Relaxed point defects in C (Fd-3m)

Each is one defect in a periodic cell, named by the atoms that it adds and removes. Nearby atoms may have rearranged, and its site needn't be the most stable one. Unless it was free, the lattice is the bulk crystal's, which may come from another functional.

B in place of one C atom (BC279, charge -1), relaxed in r2SCAN:
280
Lattice="0 -7.1207 10.681 -7.1207 -10.681 0 10.681 0 -7.1207" pbc="T T T"
B 4.006 -10.236 -6.676
C 9.342 -1.34 -6.685
C 3.094 -9.324 -5.764
C 4.894 -7.567 -5.787
C 6.675 -5.786 -5.786
C 8.456 -4.006 -5.786
C 8.457 -0.444 -5.787
C 2.221 -10.227 -4.891
C 3.996 -8.451 -4.891
C 5.784 -6.677 -4.897
C 7.566 -4.896 -4.896
C 5.786 -3.115 -4.896
C 9.347 -3.114 -4.897
C 7.568 -1.334 -4.897
C 3.116 -11.125 -4.007
C 1.329 -9.348 -3.999
C 4.894 -9.346 -4.007
C 3.117 -7.559 -3.999
C 6.674 -7.566 -4.006
C 4.895 -5.785 -4.005
C 6.675 -4.005 -4.005
C 4.895 -2.225 -4.005
C 8.456 -2.225 -4.006
C 6.675 -0.445 -4.006
C 2.227 -12.015 -3.117
C 0.442 -10.235 -3.112
C 4.006 -10.236 -3.117
C 2.224 -8.455 -3.114
C 5.784 -8.457 -3.116
C 0.446 -6.676 -3.115
C 4.004 -6.672 -3.112
C 7.565 -6.676 -3.116
C 2.225 -4.895 -3.115
C 5.786 -4.896 -3.115
C 4.005 -3.115 -3.115
C 7.566 -3.115 -3.115
C 5.786 -1.335 -3.115
C 3.115 -12.906 -2.225
C -2.226 -11.126 -2.225
C 1.335 -11.126 -2.225
C 4.895 -11.126 -2.227
C -0.447 -9.346 -2.224
C 3.115 -9.346 -2.227
C 1.335 -7.565 -2.225
C 4.894 -7.565 -2.225
C -0.445 -5.785 -2.226
C 3.115 -5.783 -2.224
C 6.675 -5.786 -2.226
C 1.335 -4.005 -2.225
C 4.895 -4.005 -2.225
C 8.455 -4.005 -2.225
C 3.114 -2.224 -2.224
C 6.675 -2.225 -2.225
C 2.226 -13.797 -1.335
C 0.445 -12.016 -1.335
C 4.007 -12.015 -1.336
C -1.336 -10.235 -1.334
C 2.226 -10.235 -1.336
C 5.785 -10.236 -1.336
C -3.114 -8.455 -1.336
C 0.445 -8.455 -1.334
C 4.005 -8.457 -1.336
C 7.565 -8.457 -1.336
C -1.334 -6.675 -1.335
C 2.225 -6.675 -1.334
C 5.785 -6.676 -1.336
C 0.445 -4.895 -1.335
C 4.005 -4.895 -1.334
C 7.566 -4.896 -1.335
C 2.224 -3.114 -1.333
C 5.786 -3.115 -1.335
C 4.004 -1.334 -1.334
C 3.115 -14.687 -0.445
C 1.334 -12.906 -0.445
C 4.895 -12.905 -0.447
C -4.007 -11.125 -0.443
C -0.446 -11.126 -0.445
C 3.115 -11.126 -0.446
C -2.227 -9.346 -0.445
C 1.334 -9.346 -0.445
C 4.895 -9.346 -0.445
C -4 -7.559 -0.443
C -0.446 -7.565 -0.445
C 3.115 -7.566 -0.445
C 6.674 -7.565 -0.447
C -2.224 -5.784 -0.445
C 1.335 -5.785 -0.445
C 4.895 -5.786 -0.445
C 8.455 -5.786 -0.445
C -0.445 -4.004 -0.445
C 3.116 -4.005 -0.444
C 6.675 -4.006 -0.445
C 1.334 -2.224 -0.444
C 4.895 -2.225 -0.444
C 0.446 -13.797 0.445
C 4.007 -13.793 0.442
C -1.335 -12.016 0.446
C 2.226 -12.017 0.445
C 5.786 -12.015 0.444
C -3.116 -10.236 0.445
C 0.445 -10.236 0.445
C 4.005 -10.236 0.444
C -4.89 -8.451 0.436
C -1.335 -8.456 0.445
C 2.225 -8.456 0.445
C 5.785 -8.456 0.444
C -3.111 -6.672 0.444
C 0.445 -6.675 0.445
C 4.005 -6.676 0.445
C 7.563 -6.677 0.442
C -1.334 -4.894 0.444
C 2.225 -4.895 0.446
C 5.787 -4.897 0.446
C 9.347 -4.897 0.447
C 0.445 -3.114 0.445
C 4.009 -3.119 0.447
C 2.231 -1.34 0.454
C 1.335 -14.687 1.336
C -3.999 -12.912 1.333
C -0.445 -12.906 1.335
C 3.115 -12.906 1.335
C -2.227 -11.126 1.335
C 1.334 -11.126 1.335
C 4.895 -11.126 1.335
C -4.008 -9.347 1.335
C -0.446 -9.345 1.335
C 3.115 -9.346 1.335
C 6.675 -9.346 1.335
C -2.225 -7.565 1.335
C 1.335 -7.565 1.335
C 4.895 -7.566 1.335
C 8.45 -7.563 1.328
C -0.445 -5.785 1.336
C 3.115 -5.785 1.335
C 6.675 -5.786 1.334
C 10.237 -5.787 1.337
C 1.335 -4.004 1.335
C 4.897 -4.007 1.335
C -0.444 -2.223 1.334
C -5.764 -11.148 1.356
C 4.015 -15.572 2.22
C -1.334 -13.797 2.226
C 2.227 -13.798 2.227
C -6.666 -12.021 2.23
C -3.114 -12.018 2.226
C 0.445 -12.016 2.226
C 4.006 -12.017 2.225
C -4.891 -10.245 2.231
C -1.335 -10.236 2.225
C 2.225 -10.236 2.225
C 5.785 -10.237 2.224
C -3.117 -8.457 2.224
C 0.445 -8.456 2.225
C 4.006 -8.456 2.225
C 7.565 -8.457 2.224
C -1.335 -6.676 2.225
C 2.226 -6.676 2.225
C 5.786 -6.677 2.226
C 9.341 -6.685 2.22
C 0.446 -4.895 2.225
C 4.007 -4.897 2.226
C 7.568 -4.898 2.226
C 2.227 -3.117 2.226
C 1.336 -16.468 3.116
C -0.445 -14.687 3.115
C 3.116 -14.688 3.117
C -5.788 -12.913 3.122
C -2.225 -12.906 3.115
C 1.335 -12.906 3.115
C 4.895 -12.907 3.115
C -3.999 -11.123 3.121
C -0.446 -11.126 3.115
C 3.115 -11.126 3.115
C 6.673 -11.128 3.116
C 8.449 -9.352 3.118
C -2.226 -9.346 3.115
C 1.335 -9.346 3.115
C 4.895 -9.346 3.115
C -0.446 -7.566 3.115
C 3.115 -7.566 3.115
C 6.676 -7.566 3.115
C -2.226 -5.785 3.115
C 1.335 -5.786 3.116
C 4.896 -5.786 3.115
C -0.445 -4.006 3.116
C 3.115 -4.006 3.115
C -1.334 -15.577 4.006
C 2.22 -15.572 4.015
C -3.115 -13.796 4.005
C 0.442 -13.794 4.006
C 4.005 -13.798 4.005
C -4.894 -12.017 4.006
C -1.335 -12.017 4.007
C 2.226 -12.016 4.006
C 5.785 -12.017 4.004
C -3.112 -10.237 4.009
C 0.445 -10.236 4.006
C 4.005 -10.236 4.005
C 7.563 -10.24 4.004
C -1.335 -8.456 4.005
C 2.226 -8.456 4.005
C 5.786 -8.456 4.005
C 0.445 -6.676 4.005
C 4.006 -6.676 4.006
C 7.568 -6.676 4.005
C -1.335 -4.896 4.005
C 2.226 -4.897 4.006
C 0.447 -3.119 4.009
C -0.444 -16.467 4.895
C -2.226 -14.686 4.895
C 1.328 -14.68 4.893
C -4.006 -12.905 4.896
C -0.446 -12.905 4.895
C 3.115 -12.907 4.896
C -2.224 -11.125 4.896
C 1.334 -11.126 4.895
C 4.895 -11.126 4.896
C -4.006 -9.345 4.895
C -0.445 -9.346 4.896
C 3.115 -9.346 4.896
C 6.675 -9.346 4.895
C -2.226 -7.566 4.896
C 1.335 -7.566 4.896
C 4.896 -7.566 4.896
C -0.446 -5.786 4.896
C 3.115 -5.786 4.896
C 1.334 -4.007 4.897
C -3.114 -15.576 5.785
C 0.444 -15.576 5.786
C -4.894 -13.796 5.785
C -1.335 -13.796 5.785
C 2.225 -13.795 5.787
C -3.114 -12.016 5.786
C 0.444 -12.016 5.786
C 4.005 -12.016 5.785
C -1.335 -10.238 5.786
C 2.225 -10.236 5.786
C 0.445 -8.456 5.786
C 4.006 -8.456 5.786
C -1.335 -6.676 5.785
C 2.225 -6.676 5.786
C 5.787 -6.675 5.785
C 0.446 -4.897 5.786
C -2.224 -16.467 6.674
C -4.006 -14.686 6.675
C -0.446 -14.686 6.675
C -2.226 -12.907 6.676
C 1.335 -12.905 6.675
C -4.005 -11.125 6.675
C -0.445 -11.127 6.674
C 3.115 -11.126 6.676
C -2.225 -9.346 6.675
C 1.335 -9.346 6.675
C -0.446 -7.566 6.676
C 3.115 -7.566 6.675
C 1.334 -5.786 6.677
C -3.111 -17.355 7.562
C -4.893 -15.576 7.564
C -1.335 -15.576 7.565
C -3.115 -13.797 7.566
C -1.335 -12.017 7.565
C -3.115 -10.236 7.565
C 0.444 -10.24 7.563
C -1.336 -8.457 7.564
C 2.224 -8.455 7.567
C 0.446 -6.676 7.567
C -3.999 -16.469 8.45
C -5.788 -14.68 8.449
C -0.443 -9.352 8.45
C -2.225 -14.686 8.456
C -4.006 -12.905 8.455
C -2.225 -11.126 8.455
C 1.333 -7.564 8.458
C -4.89 -17.347 9.341
C -4.894 -13.795 9.344
C -3.115 -12.016 9.345
C -1.336 -10.237 9.345
C 0.436 -8.461 9.341
C -5.765 -16.445 10.215
C -0.467 -7.587 10.214

B in place of one C atom (BC279, charge +1), relaxed in r2SCAN:
280
Lattice="0 -7.1207 10.681 -7.1207 -10.681 0 10.681 0 -7.1207" pbc="T T T"
B 3.986 -10.234 -6.677
C 9.33 -1.34 -6.686
C 3.096 -9.324 -5.76
C 4.894 -7.568 -5.784
C 6.673 -5.785 -5.785
C 8.452 -4.003 -5.787
C 8.456 -0.443 -5.787
C 2.209 -10.226 -4.89
C 3.99 -8.449 -4.888
C 5.779 -6.676 -4.895
C 7.56 -4.895 -4.896
C 5.779 -3.114 -4.896
C 9.34 -3.112 -4.899
C 7.558 -1.333 -4.898
C 3.115 -11.123 -4.008
C 1.327 -9.347 -3.998
C 4.893 -9.346 -4.005
C 3.114 -7.558 -3.996
C 6.673 -7.566 -4.005
C 4.893 -5.783 -4.004
C 6.674 -4.003 -4.006
C 4.892 -2.225 -4.005
C 8.455 -2.222 -4.008
C 6.674 -0.444 -4.005
C 2.219 -12.013 -3.117
C 0.434 -10.233 -3.112
C 3.998 -10.235 -3.116
C 2.217 -8.454 -3.112
C 5.778 -8.456 -3.115
C 0.44 -6.675 -3.115
C 3.998 -6.67 -3.111
C 7.56 -6.675 -3.115
C 2.22 -4.895 -3.114
C 5.781 -4.893 -3.115
C 3.999 -3.115 -3.115
C 7.561 -3.113 -3.117
C 5.78 -1.335 -3.117
C 3.114 -12.906 -2.226
C -2.225 -11.127 -2.226
C 1.332 -11.125 -2.225
C 4.894 -11.126 -2.226
C -0.449 -9.347 -2.221
C 3.112 -9.346 -2.224
C 1.332 -7.564 -2.221
C 4.891 -7.564 -2.224
C -0.447 -5.785 -2.225
C 3.114 -5.781 -2.221
C 6.673 -5.784 -2.225
C 1.332 -4.004 -2.226
C 4.893 -4.004 -2.224
C 8.454 -4.003 -2.226
C 3.113 -2.224 -2.225
C 6.674 -2.224 -2.226
C 2.22 -13.796 -1.336
C 0.44 -12.017 -1.335
C 3.999 -12.016 -1.336
C -1.343 -10.236 -1.333
C 2.219 -10.236 -1.335
C 5.779 -10.236 -1.335
C -3.12 -8.456 -1.335
C 0.438 -8.456 -1.333
C 3.999 -8.456 -1.334
C 7.558 -8.456 -1.336
C -1.34 -6.675 -1.335
C 2.22 -6.674 -1.333
C 5.778 -6.675 -1.336
C 0.44 -4.895 -1.336
C 3.999 -4.892 -1.332
C 7.56 -4.894 -1.336
C 2.217 -3.113 -1.335
C 5.781 -3.114 -1.335
C 3.999 -1.333 -1.335
C 3.113 -14.687 -0.444
C 1.334 -12.908 -0.444
C 4.894 -12.906 -0.446
C -4.005 -11.125 -0.444
C -0.446 -11.127 -0.445
C 3.112 -11.127 -0.444
C -2.226 -9.346 -0.443
C 1.333 -9.346 -0.444
C 4.892 -9.347 -0.445
C -3.998 -7.56 -0.443
C -0.447 -7.566 -0.443
C 3.112 -7.565 -0.444
C 6.671 -7.565 -0.447
C -2.225 -5.783 -0.445
C 1.332 -5.784 -0.444
C 4.893 -5.784 -0.444
C 8.453 -5.786 -0.445
C -0.447 -4.004 -0.446
C 3.113 -4.002 -0.443
C 6.674 -4.006 -0.444
C 1.333 -2.222 -0.445
C 4.895 -2.225 -0.445
C 0.44 -13.798 0.446
C 3.999 -13.796 0.444
C -1.34 -12.016 0.445
C 2.22 -12.018 0.446
C 5.779 -12.018 0.445
C -3.123 -10.236 0.446
C 0.439 -10.237 0.446
C 3.999 -10.238 0.445
C -4.897 -8.452 0.438
C -1.341 -8.456 0.446
C 2.22 -8.456 0.446
C 5.779 -8.457 0.444
C -3.117 -6.673 0.445
C 0.439 -6.675 0.446
C 3.999 -6.674 0.446
C 7.556 -6.678 0.441
C -1.34 -4.894 0.445
C 2.219 -4.894 0.445
C 5.78 -4.896 0.446
C 9.34 -4.898 0.446
C 0.439 -3.112 0.443
C 4.003 -3.116 0.446
C 2.222 -1.337 0.451
C 1.335 -14.69 1.338
C -3.998 -12.911 1.334
C -0.446 -12.908 1.336
C 3.113 -12.909 1.337
C -2.225 -11.127 1.336
C 1.333 -11.127 1.336
C 4.892 -11.128 1.336
C -4.005 -9.346 1.336
C -0.446 -9.346 1.336
C 3.113 -9.346 1.335
C 6.671 -9.347 1.334
C -2.226 -7.564 1.336
C 1.332 -7.565 1.335
C 4.892 -7.566 1.334
C 8.448 -7.565 1.329
C -0.448 -5.784 1.335
C 3.112 -5.784 1.336
C 6.674 -5.787 1.335
C 10.236 -5.789 1.338
C 1.333 -4.002 1.335
C 4.896 -4.007 1.336
C -0.446 -2.22 1.331
C -5.753 -11.147 1.358
C 4.002 -15.578 2.226
C -1.34 -13.798 2.225
C 2.22 -13.8 2.228
C -6.68 -12.014 2.224
C -3.12 -12.016 2.226
C 0.44 -12.017 2.225
C 3.999 -12.019 2.226
C -4.899 -10.243 2.229
C -1.34 -10.236 2.226
C 2.22 -10.237 2.225
C 5.779 -10.238 2.225
C -3.122 -8.457 2.225
C 0.44 -8.456 2.226
C 3.999 -8.456 2.225
C 7.556 -8.458 2.223
C -1.34 -6.675 2.226
C 2.219 -6.675 2.225
C 5.779 -6.676 2.224
C 9.331 -6.685 2.219
C 0.439 -4.893 2.224
C 4 -4.895 2.225
C 7.559 -4.898 2.226
C 2.219 -3.113 2.224
C 1.336 -16.469 3.117
C -0.446 -14.688 3.116
C 3.115 -14.692 3.119
C -5.787 -12.908 3.118
C -2.224 -12.907 3.116
C 1.333 -12.908 3.116
C 4.893 -12.909 3.116
C -3.998 -11.125 3.122
C -0.446 -11.127 3.115
C 3.113 -11.127 3.115
C 6.67 -11.129 3.115
C 8.447 -9.351 3.115
C -2.226 -9.345 3.116
C 1.333 -9.346 3.116
C 4.892 -9.346 3.114
C -0.447 -7.565 3.116
C 3.113 -7.565 3.115
C 6.673 -7.566 3.114
C -2.228 -5.784 3.115
C 1.333 -5.784 3.115
C 4.893 -5.786 3.115
C -0.447 -4.002 3.114
C 3.114 -4.005 3.115
C -1.342 -15.576 4.005
C 2.211 -15.573 4.014
C -3.122 -13.795 4.004
C 0.436 -13.795 4.006
C 3.999 -13.8 4.008
C -4.902 -12.016 4.004
C -1.342 -12.016 4.006
C 2.22 -12.018 4.005
C 5.777 -12.019 4.006
C -3.118 -10.236 4.008
C 0.44 -10.238 4.005
C 4 -10.237 4.005
C 7.555 -10.24 4.003
C -1.34 -8.456 4.006
C 2.22 -8.456 4.005
C 5.779 -8.456 4.004
C 0.44 -6.674 4.005
C 3.999 -6.675 4.005
C 7.558 -6.676 4.004
C -1.341 -4.893 4.004
C 2.219 -4.894 4.005
C 0.439 -3.116 4.006
C -0.446 -16.466 4.895
C -2.227 -14.686 4.895
C 1.329 -14.682 4.895
C -4.007 -12.906 4.897
C -0.448 -12.907 4.893
C 3.113 -12.907 4.897
C -2.226 -11.126 4.897
C 1.333 -11.127 4.896
C 4.893 -11.126 4.896
C -4.008 -9.346 4.895
C -0.447 -9.347 4.895
C 3.113 -9.345 4.894
C 6.673 -9.345 4.894
C -2.228 -7.565 4.895
C 1.333 -7.565 4.894
C 4.893 -7.565 4.894
C -0.448 -5.784 4.895
C 3.113 -5.785 4.895
C 1.333 -4.006 4.897
C -3.121 -15.576 5.784
C 0.436 -15.575 5.787
C -4.902 -13.797 5.785
C -1.342 -13.796 5.785
C 2.217 -13.795 5.788
C -3.121 -12.017 5.786
C 0.438 -12.019 5.783
C 4 -12.016 5.786
C -1.34 -10.238 5.785
C 2.221 -10.236 5.784
C 0.44 -8.456 5.785
C 4 -8.455 5.784
C -1.341 -6.675 5.785
C 2.219 -6.675 5.785
C 5.78 -6.675 5.784
C 0.438 -4.896 5.786
C -2.224 -16.466 6.674
C -4.006 -14.688 6.675
C -0.448 -14.686 6.677
C -2.228 -12.909 6.676
C 1.333 -12.904 6.677
C -4.009 -11.128 6.675
C -0.446 -11.129 6.673
C 3.112 -11.126 6.676
C -2.228 -9.347 6.673
C 1.333 -9.347 6.674
C -0.448 -7.566 6.674
C 3.114 -7.565 6.675
C 1.334 -5.786 6.676
C -3.117 -17.356 7.562
C -4.901 -15.578 7.566
C -1.341 -15.576 7.566
C -3.123 -13.799 7.567
C -1.341 -12.018 7.564
C -3.122 -10.238 7.564
C 0.438 -10.24 7.56
C -1.343 -8.458 7.562
C 2.218 -8.455 7.565
C 0.439 -6.677 7.566
C -3.997 -16.468 8.449
C -0.447 -9.353 8.447
C -5.787 -14.685 8.453
C -2.225 -14.686 8.456
C -4.008 -12.907 8.456
C -2.228 -11.128 8.454
C 1.334 -7.565 8.457
C -4.897 -17.349 9.341
C -4.902 -13.799 9.347
C -3.122 -12.018 9.346
C -1.343 -10.239 9.343
C 0.429 -8.462 9.337
C -5.752 -16.447 10.216
C -0.465 -7.589 10.213

B in place of one C atom (BC279, atomic moments summing to 0.8 μB), loosely relaxed in r2SCAN:
280
Lattice="0 -7.1207 10.681 -7.1207 -10.681 0 10.681 0 -7.1207" pbc="T T T"
B 3.997 -10.236 -6.677
C 9.335 -1.341 -6.684
C 3.093 -9.326 -5.764
C 4.894 -7.569 -5.787
C 6.675 -5.785 -5.786
C 8.455 -4.005 -5.785
C 8.456 -0.445 -5.786
C 2.214 -10.227 -4.89
C 3.993 -8.453 -4.892
C 5.781 -6.677 -4.898
C 7.563 -4.896 -4.895
C 5.781 -3.116 -4.895
C 9.344 -3.115 -4.896
C 7.562 -1.335 -4.896
C 3.115 -11.125 -4.007
C 1.327 -9.349 -3.999
C 4.894 -9.348 -4.008
C 3.117 -7.561 -4
C 6.673 -7.567 -4.007
C 4.894 -5.785 -4.006
C 6.674 -4.005 -4.005
C 4.893 -2.225 -4.005
C 8.455 -2.224 -4.006
C 6.674 -0.447 -4.004
C 2.223 -12.015 -3.116
C 0.438 -10.237 -3.111
C 4.002 -10.236 -3.118
C 2.221 -8.456 -3.114
C 5.782 -8.458 -3.117
C 0.443 -6.676 -3.115
C 4.002 -6.673 -3.112
C 7.562 -6.677 -3.117
C 2.222 -4.894 -3.115
C 5.782 -4.895 -3.115
C 4.001 -3.114 -3.114
C 7.563 -3.115 -3.116
C 5.781 -1.335 -3.114
C 3.115 -12.907 -2.225
C -2.226 -11.126 -2.225
C 1.334 -11.127 -2.225
C 4.895 -11.125 -2.226
C -0.447 -9.346 -2.223
C 3.114 -9.346 -2.225
C 1.335 -7.566 -2.224
C 4.894 -7.567 -2.226
C -0.444 -5.786 -2.225
C 3.114 -5.784 -2.224
C 6.674 -5.785 -2.227
C 1.335 -4.005 -2.224
C 4.894 -4.004 -2.225
C 8.455 -4.005 -2.226
C 3.113 -2.223 -2.224
C 6.675 -2.225 -2.225
C 2.222 -13.797 -1.336
C 0.442 -12.016 -1.334
C 4.003 -12.016 -1.337
C -1.338 -10.236 -1.334
C 2.222 -10.237 -1.336
C 5.783 -10.237 -1.336
C -3.115 -8.454 -1.337
C 0.442 -8.456 -1.334
C 4.002 -8.457 -1.335
C 7.563 -8.457 -1.336
C -1.336 -6.675 -1.335
C 2.222 -6.676 -1.333
C 5.782 -6.676 -1.337
C 0.443 -4.895 -1.334
C 4.003 -4.895 -1.335
C 7.563 -4.896 -1.336
C 2.222 -3.113 -1.333
C 5.783 -3.115 -1.335
C 4.002 -1.334 -1.333
C 3.115 -14.686 -0.445
C 1.335 -12.907 -0.445
C 4.895 -12.905 -0.447
C -4.005 -11.125 -0.444
C -0.446 -11.126 -0.444
C 3.115 -11.126 -0.446
C -2.225 -9.345 -0.445
C 1.335 -9.346 -0.445
C 4.894 -9.346 -0.446
C -3.998 -7.56 -0.445
C -0.445 -7.565 -0.444
C 3.114 -7.566 -0.444
C 6.672 -7.566 -0.447
C -2.223 -5.783 -0.445
C 1.335 -5.784 -0.444
C 4.894 -5.786 -0.445
C 8.455 -5.785 -0.446
C -0.445 -4.004 -0.444
C 3.115 -4.006 -0.444
C 6.676 -4.006 -0.445
C 1.334 -2.222 -0.443
C 4.896 -2.226 -0.444
C 0.443 -13.797 0.445
C 4.003 -13.795 0.442
C -1.337 -12.017 0.445
C 2.222 -12.016 0.444
C 5.783 -12.017 0.444
C -3.118 -10.236 0.445
C 0.443 -10.236 0.445
C 4.003 -10.237 0.445
C -4.893 -8.452 0.435
C -1.337 -8.455 0.445
C 2.223 -8.457 0.446
C 5.782 -8.457 0.445
C -3.115 -6.673 0.443
C 0.443 -6.675 0.446
C 4.003 -6.677 0.446
C 7.558 -6.676 0.44
C -1.337 -4.894 0.446
C 2.223 -4.895 0.447
C 5.783 -4.896 0.444
C 9.344 -4.897 0.445
C 0.442 -3.113 0.446
C 4.006 -3.118 0.446
C 2.228 -1.339 0.454
C 1.336 -14.688 1.336
C -3.999 -12.913 1.336
C -0.444 -12.907 1.335
C 3.115 -12.906 1.334
C -2.225 -11.126 1.335
C 1.334 -11.126 1.335
C 4.894 -11.126 1.334
C -4.005 -9.346 1.334
C -0.446 -9.346 1.335
C 3.114 -9.346 1.335
C 6.674 -9.346 1.335
C -2.225 -7.565 1.335
C 1.335 -7.565 1.336
C 4.895 -7.566 1.336
C 8.448 -7.564 1.329
C -0.445 -5.785 1.336
C 3.115 -5.786 1.336
C 6.674 -5.786 1.335
C 10.236 -5.787 1.338
C 1.334 -4.005 1.336
C 4.897 -4.008 1.336
C -0.445 -2.222 1.335
C -5.757 -11.15 1.359
C 4.009 -15.573 2.221
C -1.337 -13.796 2.224
C 2.224 -13.797 2.225
C -6.673 -12.019 2.228
C -3.115 -12.017 2.226
C 0.443 -12.016 2.225
C 4.003 -12.017 2.224
C -4.893 -10.245 2.228
C -1.337 -10.236 2.225
C 2.223 -10.237 2.225
C 5.782 -10.238 2.225
C -3.118 -8.457 2.224
C 0.442 -8.456 2.225
C 4.003 -8.457 2.225
C 7.561 -8.457 2.225
C -1.337 -6.676 2.225
C 2.223 -6.676 2.226
C 5.784 -6.676 2.225
C 9.335 -6.685 2.218
C 0.443 -4.895 2.226
C 4.003 -4.896 2.225
C 7.563 -4.897 2.225
C 2.223 -3.117 2.226
C 1.336 -16.468 3.116
C -0.446 -14.686 3.115
C 3.116 -14.689 3.116
C -5.785 -12.911 3.121
C -2.224 -12.908 3.117
C 1.335 -12.907 3.114
C 4.894 -12.907 3.114
C -3.999 -11.126 3.122
C -0.445 -11.125 3.115
C 3.115 -11.127 3.115
C 6.673 -11.128 3.115
C 8.448 -9.352 3.118
C -2.225 -9.346 3.115
C 1.335 -9.345 3.114
C 4.895 -9.346 3.115
C -0.445 -7.565 3.115
C 3.115 -7.566 3.115
C 6.675 -7.566 3.116
C -2.227 -5.786 3.115
C 1.334 -5.785 3.116
C 4.895 -5.786 3.115
C -0.446 -4.005 3.116
C 3.116 -4.007 3.117
C -1.337 -15.577 4.004
C 2.215 -15.571 4.013
C -3.117 -13.798 4.006
C 0.438 -13.792 4.005
C 4.003 -13.799 4.004
C -4.898 -12.017 4.007
C -1.337 -12.015 4.005
C 2.223 -12.017 4.004
C 5.782 -12.018 4.005
C -3.115 -10.238 4.008
C 0.443 -10.236 4.005
C 4.003 -10.237 4.005
C 7.558 -10.24 4.006
C -1.338 -8.456 4.004
C 2.223 -8.456 4.005
C 5.783 -8.457 4.005
C 0.443 -6.676 4.006
C 4.003 -6.676 4.005
C 7.565 -6.676 4.005
C -1.338 -4.897 4.005
C 2.223 -4.896 4.006
C 0.442 -3.118 4.008
C -0.445 -16.468 4.895
C -2.224 -14.688 4.896
C 1.328 -14.681 4.893
C -4.004 -12.908 4.896
C -0.447 -12.904 4.896
C 3.115 -12.907 4.894
C -2.224 -11.126 4.898
C 1.335 -11.126 4.894
C 4.894 -11.127 4.895
C -4.006 -9.346 4.895
C -0.445 -9.345 4.894
C 3.114 -9.346 4.895
C 6.673 -9.347 4.897
C -2.226 -7.565 4.895
C 1.335 -7.565 4.896
C 4.895 -7.566 4.895
C -0.445 -5.785 4.896
C 3.115 -5.786 4.895
C 1.335 -4.007 4.897
C -3.117 -15.577 5.785
C 0.441 -15.576 5.786
C -4.898 -13.797 5.786
C -1.338 -13.797 5.786
C 2.222 -13.796 5.786
C -3.118 -12.017 5.786
C 0.443 -12.016 5.785
C 4.002 -12.017 5.785
C -1.337 -10.236 5.785
C 2.222 -10.236 5.785
C 0.443 -8.456 5.785
C 4.003 -8.456 5.785
C -1.338 -6.676 5.785
C 2.223 -6.675 5.786
C 5.784 -6.676 5.784
C 0.443 -4.897 5.787
C -2.223 -16.467 6.673
C -4.004 -14.686 6.675
C -0.445 -14.687 6.676
C -2.224 -12.906 6.675
C 1.335 -12.907 6.676
C -4.006 -11.125 6.676
C -0.445 -11.128 6.674
C 3.114 -11.125 6.675
C -2.226 -9.345 6.675
C 1.335 -9.345 6.675
C -0.445 -7.565 6.676
C 3.116 -7.565 6.675
C 1.335 -5.786 6.676
C -3.115 -17.355 7.562
C -4.897 -15.576 7.563
C -1.337 -15.577 7.565
C -3.117 -13.796 7.565
C -1.337 -12.017 7.566
C -3.118 -10.236 7.566
C 0.442 -10.239 7.563
C -1.338 -8.457 7.564
C 2.222 -8.453 7.567
C 0.442 -6.676 7.568
C -3.998 -16.467 8.449
C -5.785 -14.681 8.45
C -2.223 -14.685 8.455
C -4.005 -12.906 8.454
C -2.225 -11.126 8.456
C -0.443 -9.351 8.451
C 1.335 -7.564 8.458
C -4.893 -17.347 9.342
C -4.897 -13.795 9.345
C -3.118 -12.017 9.346
C -1.338 -10.237 9.346
C 0.433 -8.459 9.342
C -5.757 -16.444 10.213
C -0.468 -7.587 10.215
